Relaxed point defects in DyGa2 (P6/mmm)

Each is one defect in a periodic cell, named by the atoms that it adds and removes. Nearby atoms may have rearranged, and its site needn't be the most stable one. Unless it was free, the lattice is the bulk crystal's, which may come from another functional.

One interstitial H atom (Dy3Ga6H), relaxed in r2SCAN with the lattice free:
10
Lattice="-2.0823 -3.6067 -8.2365 0 0 -12.3548 4.1647 0 16.4731" pbc="T T T"
Dy -1.94 -3.44 -16.379
Dy -2.011 -3.565 -12.261
Ga 0.071 -2.28 -10.332
Ga 0.071 -2.28 -6.278
Dy 2.081 -3.441 -4.024
H 0.071 -2.28 -3.797
Ga 0.071 -2.28 -1.91
Ga 2.171 -1.059 -1.851
Ga 2.128 -1.072 2.267
Ga 2.161 -1.102 6.386
